Relaxed structures: amorphous Sn76Si14In10 oxide

A learned potential made each cell by melting and quenching, and DFT then relaxed it at 0 K.

A cell of the glass, with its volume free (In4O68Si5Sn26), relaxed in r2SCAN+rVV10:
103
Lattice="11.219 0 0 0 11.219 0 0 0 11.219" pbc="T T T"
Sn 1.188 1.888 0.108
O 4.737 4.41 0.078
Sn 10.704 5.189 0.161
O 0.762 6.704 0.503
O 8.985 8.243 0.748
Sn 7.935 3.135 0.953
O 0.878 3.713 0.952
O 3.704 6.999 1.086
O 7.383 10.62 1.144
Sn 6.996 8.594 1.202
Sn 5.397 5.808 1.316
Sn 11.138 8.479 1.252
In 9.369 0.449 1.431
O 5.103 9.564 1.681
O 1.755 9.192 1.814
Sn 5.608 0.321 1.891
O 7.19 4.741 1.979
O 4.046 1.58 2.111
O 9.431 2.441 2.248
O 10.319 5.152 2.18
O 10.63 10.242 2.209
O 0.925 1.516 2.27
O 6.811 2.005 2.257
Sn 3.549 8.531 2.433
O 6.124 7.288 2.587
Sn 11.144 3.245 2.772
O 4.838 4.895 3.057
O 7.944 8.996 3.078
In 1.332 10.879 3.148
O 10.659 7.957 3.171
Sn 4.416 2.995 3.362
O 3.309 10.424 3.533
O 8.855 0.281 3.575
O 5.982 0.253 3.905
Sn 10.355 6.154 3.92
O 3.323 7.497 4.047
Sn 9.601 9.68 4.007
Sn 6.879 4.823 4.076
O 8.347 6.237 4.2
Sn 7.562 1.637 4.286
Sn 7.041 7.869 4.402
O 11.148 4.328 4.461
O 2.902 3.028 4.579
O 5.987 3.073 4.608
O 8.428 3.534 4.721
O 0.092 10.358 4.894
O 5.557 9.04 5.108
Sn 4.492 10.772 5.106
O 6.014 6.37 5.318
O 10.489 1.876 5.385
O 8.593 8.643 5.588
O 10.813 6.755 5.72
Sn 4.206 7.658 5.813
O 4.48 1.308 5.944
O 1.999 1.053 5.986
Si 3.113 2.229 6.007
O 7.809 0.869 6.078
Sn 9.995 3.663 6.154
O 3.167 9.574 6.192
Sn 0.201 0.484 6.419
O 3.177 6.209 6.562
Sn 9.319 7.233 6.913
O 3.203 3.243 7.234
O 0.486 3.71 7.191
O 8.997 5.246 7.175
Si 8.375 1.185 7.536
O 8.869 2.748 7.727
O 4.835 8.494 7.746
O 9.843 0.334 7.766
Sn 3.776 5.008 7.938
O 1.07 10.636 8.015
O 10.243 8.324 8.246
Sn 3.066 9.695 8.194
O 5.596 4.503 8.544
O 7.704 7.458 8.463
O 7.205 0.797 8.552
Si 0.927 3.942 8.722
O 4.056 0.05 8.797
O 2.177 4.969 9.144
In 8.736 4.372 9.158
Sn 5.854 7.656 9.28
O 1.131 2.508 9.446
O 10.957 4.817 9.385
O 4.242 6.485 9.401
Sn 10.828 10.5 9.383
O 4.487 2.49 9.677
O 2.464 8.776 9.76
O 8.905 10.094 9.845
Sn 9.137 8.04 9.932
Si 5.449 3.751 9.992
Si 4.1 0.985 10.104
O 6.435 9.267 10.33
Sn 7.224 11.139 10.286
O 7.026 3.598 10.361
O 9.121 6.116 10.415
In 2.521 6.88 10.511
O 11.084 8.87 10.532
O 11.016 0.495 11.001
O 5.409 0.57 11.041
O 2.795 0.821 11.036
O 8.302 1.388 11.139
O 9.503 3.641 11.067
O 6.425 6.95 11.192

A cell of the glass, with its volume free (In2O65Si5Sn26), relaxed in r2SCAN+rVV10:
98
Lattice="10.6682 0 0 0 10.6682 0 0 0 10.6682" pbc="T T T"
O 4.156 7.911 0.095
O 1.251 5.961 0.241
O 9.073 5.186 0.265
Sn 3.255 6.081 0.385
Sn 4.656 3.117 0.744
Sn 10.603 8.969 0.732
In 6.21 8.617 0.788
O 8.861 1.522 0.858
O 8.568 9.433 0.891
O 0.58 0.216 1.036
O 6.551 3.207 1.169
Si 8.197 0.223 1.537
O 0.462 3.301 1.472
O 3.205 4.218 1.543
O 6.583 0.064 1.701
Sn 2.594 10.637 1.802
O 4.168 1.551 2.03
O 1.647 8.78 2.008
Sn 10.414 1.672 2.271
O 3.67 6.537 2.356
O 9.957 7.874 2.383
O 4.318 9.638 2.6
O 6.423 7.764 2.692
Sn 7.306 3.898 2.832
O 8.971 0.318 3.024
O 8.628 5.396 2.993
O 1.602 1.052 3.215
O 1.254 5.898 3.298
Sn 5.469 0.599 3.387
Sn 8.306 7.29 3.357
O 9.047 2.934 3.524
Sn 2.972 4.91 3.547
Sn 4.461 7.824 3.639
O 5.884 4.93 3.723
Sn 0.944 7.812 3.674
O 6.519 2.363 4.064
O 1.401 3.552 4.174
In 10.306 4.675 4.259
O 3.875 3.391 4.544
O 2.644 8.475 4.591
O 6.882 10.565 4.654
O 3.966 0.663 4.837
Sn 8.225 1.368 4.829
O 10.024 6.752 4.804
O 10.597 9.21 4.766
Sn 2.396 1.996 4.913
O 4.086 6.223 4.912
O 10.271 1.294 5.005
O 7.903 8.099 5.094
O 5.041 8.754 5.349
Sn 5.559 3.967 5.533
Si 0.128 10.578 5.607
O 1.684 0.189 5.91
O 7.44 4.504 5.937
Sn 3.415 9.816 6.077
O 10.141 4.046 6.321
O 2.019 5.46 6.258
Sn 9.626 8.031 6.365
Sn 6.606 8.529 6.558
O 5.299 2.374 6.819
O 9.785 10.201 6.828
O 8.304 1.889 6.853
O 2.207 2.505 6.919
Sn 3.59 6.474 6.925
O 4.798 4.897 7.262
O 0.644 7.755 7.255
O 6.223 10.283 7.297
Sn 1.162 4.153 7.402
Sn 8.469 3.901 7.509
O 3.198 8.407 7.488
O 5.492 7.268 7.723
O 8.171 8.089 7.662
O 3.546 0.133 7.965
Sn 9.49 0.99 8.334
Si 5.533 2.559 8.386
O 8.124 5.711 8.531
O 0.03 5.288 8.645
O 6.63 3.75 8.687
O 0.67 0.616 8.79
Sn 2.397 1.552 8.845
Si 6.645 10.558 8.823
Sn 6.036 5.701 8.86
O 2.846 6.253 8.881
O 9.547 2.95 8.963
Sn 0.95 7.036 9.052
O 6.259 1.387 9.202
O 8.216 10.443 9.17
O 1.613 3.367 9.32
O 4.182 2.685 9.405
Sn 3.532 9.258 9.393
O 5.678 9.585 9.711
Si 8.593 6.402 9.991
O 9.776 7.568 9.987
O 1.509 8.728 9.96
O 4.913 5.1 10.43
O 7.093 6.949 10.392
O 3.098 0.272 10.511
Sn 0.067 4.183 10.454

A cell of the glass, with its volume free (In4O66Si4Sn26), relaxed in r2SCAN+rVV10:
100
Lattice="10.7817 0 0 0 10.7817 0 0 0 10.7817" pbc="T T T"
O 3.315 3.411 0.343
O 1.146 4.961 0.326
O 2.192 8.36 0.313
O 8.075 5.718 0.796
Sn 1.809 10.198 0.787
Sn 7.489 0.249 0.937
Sn 1.18 3.011 0.912
Sn 5.182 3.073 0.942
O 5.622 5.174 0.904
Sn 9.438 8.267 0.946
O 7.476 8.84 1.227
Si 4.338 6.235 1.257
O 9.977 3.426 1.351
O 7.046 2.269 1.45
O 1.173 1.155 1.589
O 4.636 7.775 1.768
O 10.778 9.391 1.975
O 8.957 0.846 2.297
O 3.552 5.491 2.401
Si 8.052 5.955 2.449
O 4.4 2.065 2.495
O 6.074 10.604 2.476
O 9.423 6.928 2.633
O 2.85 10.259 2.585
Sn 8.719 2.795 2.866
O 1.753 3.249 2.877
Sn 6.314 8.576 2.857
O 6.785 6.692 3.031
Sn 2.43 1.369 3.236
O 8.153 4.613 3.296
In 3.109 8.372 3.354
Sn 9.947 10.401 3.538
O 1.556 7.101 3.559
In 2.104 5.062 3.79
O 8.162 9.176 3.825
Sn 5.522 1.134 3.942
O 0.726 0.811 4.206
O 6.99 2.461 4.183
O 4.956 8.388 4.355
O 0.008 5.34 4.547
Sn 10.512 7.267 4.502
O 3.662 1.429 4.836
O 9.593 2.903 4.811
O 0.085 9.161 4.849
O 9.04 0.418 5.218
O 3.497 4.599 5.283
O 2.845 9.475 5.381
O 6.111 10.602 5.355
O 6.144 5.578 5.606
O 1.253 3.314 5.797
Sn 6.927 3.633 5.802
Sn 7.965 9.593 5.816
Sn 10.777 1.565 5.927
O 8.899 7.58 5.891
Sn 10.372 4.418 6.22
Sn 4.668 9.261 6.212
O 5.253 2.804 6.406
O 8.409 4.817 6.446
O 1.044 7.27 6.391
Sn 3.187 2.793 6.457
Sn 1.291 9.338 6.623
Sn 4.42 5.677 6.706
O 6.518 8.327 6.706
O 1.896 1.201 6.934
Sn 7.49 6.545 6.981
O 10.646 10.711 7.114
O 3.987 7.534 7.22
O 7.507 2.456 7.516
O 10.068 2.828 7.489
O 3.168 4.529 7.807
O 5.238 10.338 7.836
O 10.474 5.604 7.885
O 8.146 9.91 7.866
Si 0.518 6.992 7.965
O 5.989 5.37 8.061
O 10.733 8.497 8.232
O 2.576 9.6 8.199
O 3.805 2.081 8.33
In 5.777 1.603 8.441
Si 8.784 2.731 8.519
O 1.847 6.634 8.851
Sn 6.548 9.159 8.912
Sn 9.831 10.399 8.914
Sn 2.304 0.951 8.956
O 7.61 7.105 8.984
O 9.04 1.462 9.443
O 8.555 4.151 9.354
Sn 3.235 8.061 9.427
O 1.365 2.81 9.608
Sn 2.548 4.669 9.681
O 5.17 8.16 9.821
O 0.727 0.035 9.881
O 5.975 3.288 9.89
Sn 6.777 5.257 9.909
O 6.481 0.169 10.009
O 10.208 7.114 10.419
O 3.701 6.193 10.49
O 3.29 0.341 10.565
O 8.998 9.922 10.623
In 9.922 5.116 10.671

A cell of the glass, with its volume free (In4O66Si5Sn25), relaxed in r2SCAN+rVV10:
100
Lattice="10.9452 0 0 0 10.9452 0 0 0 10.9452" pbc="T T T"
O 1.881 1.19 0.016
O 7.922 10.89 0.138
O 4.097 7.986 0.233
O 0.512 6.875 0.308
O 1.766 9.443 0.252
Si 2.638 10.774 0.268
Sn 5.59 3.662 0.476
O 3.699 3.135 0.639
Sn 2.648 6.482 0.672
Sn 10.681 5.064 0.964
O 10.031 10.078 1.147
O 5.866 1.671 1.15
O 9.313 2.872 1.478
O 8.445 7.775 1.612
O 6.75 4.61 1.7
O 1.55 4.939 1.68
O 5.929 10.089 1.846
O 3.318 10.807 1.777
O 4.021 5.519 1.897
In 0.642 8.897 1.911
Sn 8.073 9.695 1.855
Sn 4.202 8.964 2.139
Sn 2.81 3.523 2.322
O 2.55 7.717 2.343
O 9.536 5.379 2.5
In 10.213 1.296 2.763
O 1.43 2.16 2.784
O 8.144 0.506 2.9
Sn 8.126 3.932 2.975
Sn 6.115 1.001 3.094
O 0.638 10.674 3.179
Sn 8.87 7.081 3.446
O 5.195 7.79 3.413
O 10.817 7.763 3.42
Sn 2.434 0.575 3.584
O 4.144 1.79 3.55
Sn 3.782 6.263 3.79
O 6.641 2.79 3.866
O 7.892 8.855 3.885
O 9.745 3.047 4.029
O 3.126 4.297 4.104
O 3.313 9.751 4.055
O 7.876 5.465 4.324
O 0.47 5.192 4.619
O 5.757 10.778 4.764
In 4.849 3.398 4.997
O 5.157 5.475 5.02
Sn 6.281 8.754 5.025
Si 10.676 3.871 5.146
O 2.496 7.201 5.074
Sn 0.537 7.08 5.216
O 9.536 7.158 5.525
O 2.076 0.499 5.642
O 0.9 2.841 5.634
O 10.266 0.75 5.696
O 4.622 8.064 6.015
Sn 3.007 9.228 5.978
O 6.947 7.186 6.136
Si 0.788 1.328 6.182
Sn 8.349 5.705 6.347
O 9.688 4.238 6.385
O 1.04 8.856 6.421
O 7.322 1.629 6.562
Sn 5.663 0.443 6.824
O 4.929 2.376 6.764
O 6.82 9.667 6.822
Sn 5.254 6.262 6.879
O 6.704 4.698 7.122
Sn 9.102 1.148 7.258
O 3.713 5.171 7.425
O 4.063 10.284 7.383
O 0.512 1.341 7.794
O 0.353 6.977 8.023
O 8.403 6.695 8.118
Si 1.025 8.442 8.078
Sn 6.53 3.008 8.18
O 2.655 8.318 8.28
O 8.742 10.486 8.308
O 8.72 2.779 8.38
Sn 7.445 8.495 8.361
O 5.582 7.365 8.541
O 2.557 3.192 8.676
O 5.955 1.141 8.807
Si 3.482 4.497 8.886
O 0.328 9.544 8.985
Sn 4.304 8.791 9.272
O 5.017 4.045 9.401
Sn 1.111 2.197 9.507
In 9.918 6.761 9.554
O 6.155 9.486 9.638
O 2.899 5.613 9.896
O 8.783 8.47 9.925
O 10.226 1.3 10.105
Sn 9.712 10.281 10.073
O 7.108 3.05 10.223
O 3.979 10.63 10.265
Sn 9.103 3.033 10.373
O 0.175 3.703 10.377
Sn 6.027 0.298 10.621
O 9.12 5.137 10.607

A cell of the glass, with its volume free (In4O66Si4Sn26), relaxed in r2SCAN+rVV10:
100
Lattice="10.7897 0 0 0 10.7897 0 0 0 10.7897" pbc="T T T"
O 3.236 5.155 0.072
O 0.363 5.306 0.083
O 9.641 3.26 0.324
O 7.509 1.22 0.731
O 7.694 7.776 0.736
In 5.274 0.683 0.793
Sn 0.776 2.871 0.787
Si 0.705 6.727 0.79
O 3.977 7.95 0.799
Si 9.085 8.528 1.063
Sn 7.158 5.887 1.318
O 10.114 7.314 1.449
O 2.424 2.222 1.545
O 0.894 9.645 1.527
O 6.171 9.663 1.486
O 5.743 4.456 1.584
Sn 4.114 5.979 1.62
O 3.619 10.585 1.785
O 1.898 6.812 1.906
Sn 2.666 8.838 1.928
O 8.94 9.478 2.42
O 5.093 1.891 2.531
O 5.78 6.847 2.541
Sn 8.058 0.842 2.609
O 0.371 3.79 2.629
O 10.005 1.121 2.727
Sn 3.225 1.252 3.128
O 8.205 5.457 3.056
O 3.593 4.705 3.155
O 7.736 2.796 3.264
Sn 5.721 3.654 3.356
In 5.753 8.885 3.356
Sn 10.676 10.067 3.36
O 3.639 8.326 3.6
Sn 9.449 3.914 3.718
O 1.787 10.664 3.747
O 6.913 10.768 3.967
Sn 1.88 4.287 4.1
O 0.843 8.363 4.184
O 0.365 5.609 4.341
O 2.128 2.309 4.465
O 4.305 0.038 4.612
O 9.26 7.403 4.731
O 4.827 2.684 4.91
Si 0.033 7.116 4.94
O 5.98 4.954 4.956
Sn 7.612 6.285 4.989
O 6.389 7.907 5.084
Sn 2.794 9.41 5.059
O 10.129 10.657 5.225
O 10.553 2.944 5.286
Sn 5.932 1.036 5.451
O 8.613 4.528 5.494
Sn 0.848 1.264 5.894
O 7.986 1.622 5.857
O 2.751 4.619 5.94
O 0.605 7.1 6.441
O 1.917 10.489 6.433
Sn 4.786 4.072 6.498
O 3.699 8.495 6.541
Sn 9.141 3.082 6.824
O 6.491 10.405 6.823
Sn 8.702 10.727 6.794
O 7.678 6.626 7.009
In 5.616 7.839 7.071
O 5.933 2.457 7.152
O 1.864 2.274 7.332
O 10.127 1.304 7.414
O 9.133 8.904 7.394
O 5.103 5.8 7.509
Sn 1.73 4.22 7.73
O 4.051 0.684 7.759
O 10.523 4.459 7.86
Si 8.332 7.664 8.066
In 3.119 9.649 8.239
O 3.71 3.845 8.316
O 2.114 6.061 8.442
Sn 0.639 7.41 8.356
O 0.945 9.341 8.431
Sn 5.921 0.88 8.503
O 8.468 3.225 8.734
O 7.913 0.556 8.753
O 7.007 8.196 8.833
O 9.545 6.845 8.892
O 4.32 7.967 8.967
Sn 3.063 1.915 9.11
Sn 4.084 5.909 9.26
O 1.6 3.152 9.745
Sn 9.562 4.789 9.678
O 5.407 10.225 9.817
O 2.45 0.09 9.902
O 4.935 2.004 9.975
Sn 8.854 1.675 10.092
Sn 0.627 10.019 10.317
O 1.117 7.784 10.379
O 7.899 5.194 10.484
O 10.702 1.076 10.562
O 5.625 6.384 10.625
Sn 5.808 8.424 10.573
O 9.511 9.397 10.561

A cell of the glass, with its volume free (In2O67Si6Sn26), relaxed in r2SCAN+rVV10:
101
Lattice="10.8836 0 0 0 10.8836 0 0 0 10.8836" pbc="T T T"
O 3.565 4.588 0.258
O 6.599 9.544 0.325
In 9.513 7.633 0.428
O 8.724 2.725 0.459
Si 4.286 3.102 0.529
Sn 7.419 4.372 0.507
O 3.084 9.42 0.597
O 5.771 3.397 1.023
O 0.572 5.191 1.077
Sn 1.403 1.252 1.307
O 4.65 7.249 1.6
O 10.36 0.952 1.659
O 9.078 9.219 1.726
Si 8.969 1.727 1.787
O 3.5 2.428 1.836
O 7.665 0.864 2.111
Sn 7.052 9.827 2.209
Sn 3.395 8.757 2.323
O 7.315 4.959 2.42
Si 0.792 6.088 2.359
O 10.358 7.049 2.438
O 2.087 7.054 2.632
O 1.953 10.592 2.628
O 7.172 7.83 2.783
Sn 5.893 6.342 2.902
O 9.173 2.881 2.979
O 5.058 9.986 2.958
O 1.35 2.318 3.242
O 4.2 5.159 3.312
O 1.069 5.053 3.62
Sn 9.591 8.591 3.554
Sn 3.883 3.021 3.751
Sn 7.644 3.836 4.101
O 8.16 9.99 4.069
Sn 10.815 3.411 4.238
O 3.695 8.201 4.244
O 5.808 2.808 4.293
Sn 1.416 0.506 4.393
O 3.487 1.158 4.518
Sn 2.791 6.151 4.475
O 9.396 4.821 4.603
O 0.097 9.582 4.605
O 6.539 5.553 4.729
Sn 4.339 10.155 4.907
O 9.06 7.369 5.069
O 10.811 1.599 5.251
O 2.998 4.007 5.324
O 6.197 0.126 5.372
O 1.166 6.981 5.43
O 6.443 8.488 5.382
O 8.084 2.483 5.491
Si 7.339 9.827 5.472
O 2.368 10.152 5.654
Sn 7.31 6.825 5.988
Sn 10.297 6.059 6.123
O 0.382 4.268 6.165
O 3.916 6.294 6.163
Sn 6.237 2.046 6.29
Sn 1.008 8.847 6.396
In 9.409 0.939 6.668
O 8.399 9.886 6.672
O 4.56 9.423 6.836
O 5.706 3.813 6.986
Sn 3.897 4.445 7.17
O 8.549 5.71 7.182
O 4.671 1.164 7.264
O 10.452 7.705 7.323
O 0.001 10.32 7.473
O 7.518 1.355 7.646
O 1.57 1.665 7.568
O 6.346 7.009 7.713
Sn 4.293 7.571 7.694
Sn 0.568 3.338 7.9
O 2.264 8.215 7.878
Si 4.714 10.612 8.001
O 9.865 2.213 8.331
O 2.502 3.876 8.49
Sn 9.651 9.183 8.562
O 4.225 5.768 8.655
O 6.063 10.119 8.71
O 3.349 10.55 8.875
O 0.13 4.918 8.998
Sn 7.673 6.079 9.052
Sn 2.479 1.455 9.292
Sn 8.16 2.13 9.363
O 7.447 4.017 9.352
O 8.392 7.922 9.438
O 4.323 8.217 9.569
O 8.591 10.618 9.559
Sn 2.172 8.879 9.851
O 0.108 8.612 10.045
Si 6.966 10.53 9.994
O 4.121 2.129 10.15
O 6.71 1.208 10.325
Sn 1.626 4.841 10.329
O 1.437 0.191 10.471
O 2.294 6.785 10.479
O 6.286 6.002 10.633
Sn 4.337 6.48 10.603
O 1.431 2.756 10.7
O 8.827 5.737 10.803
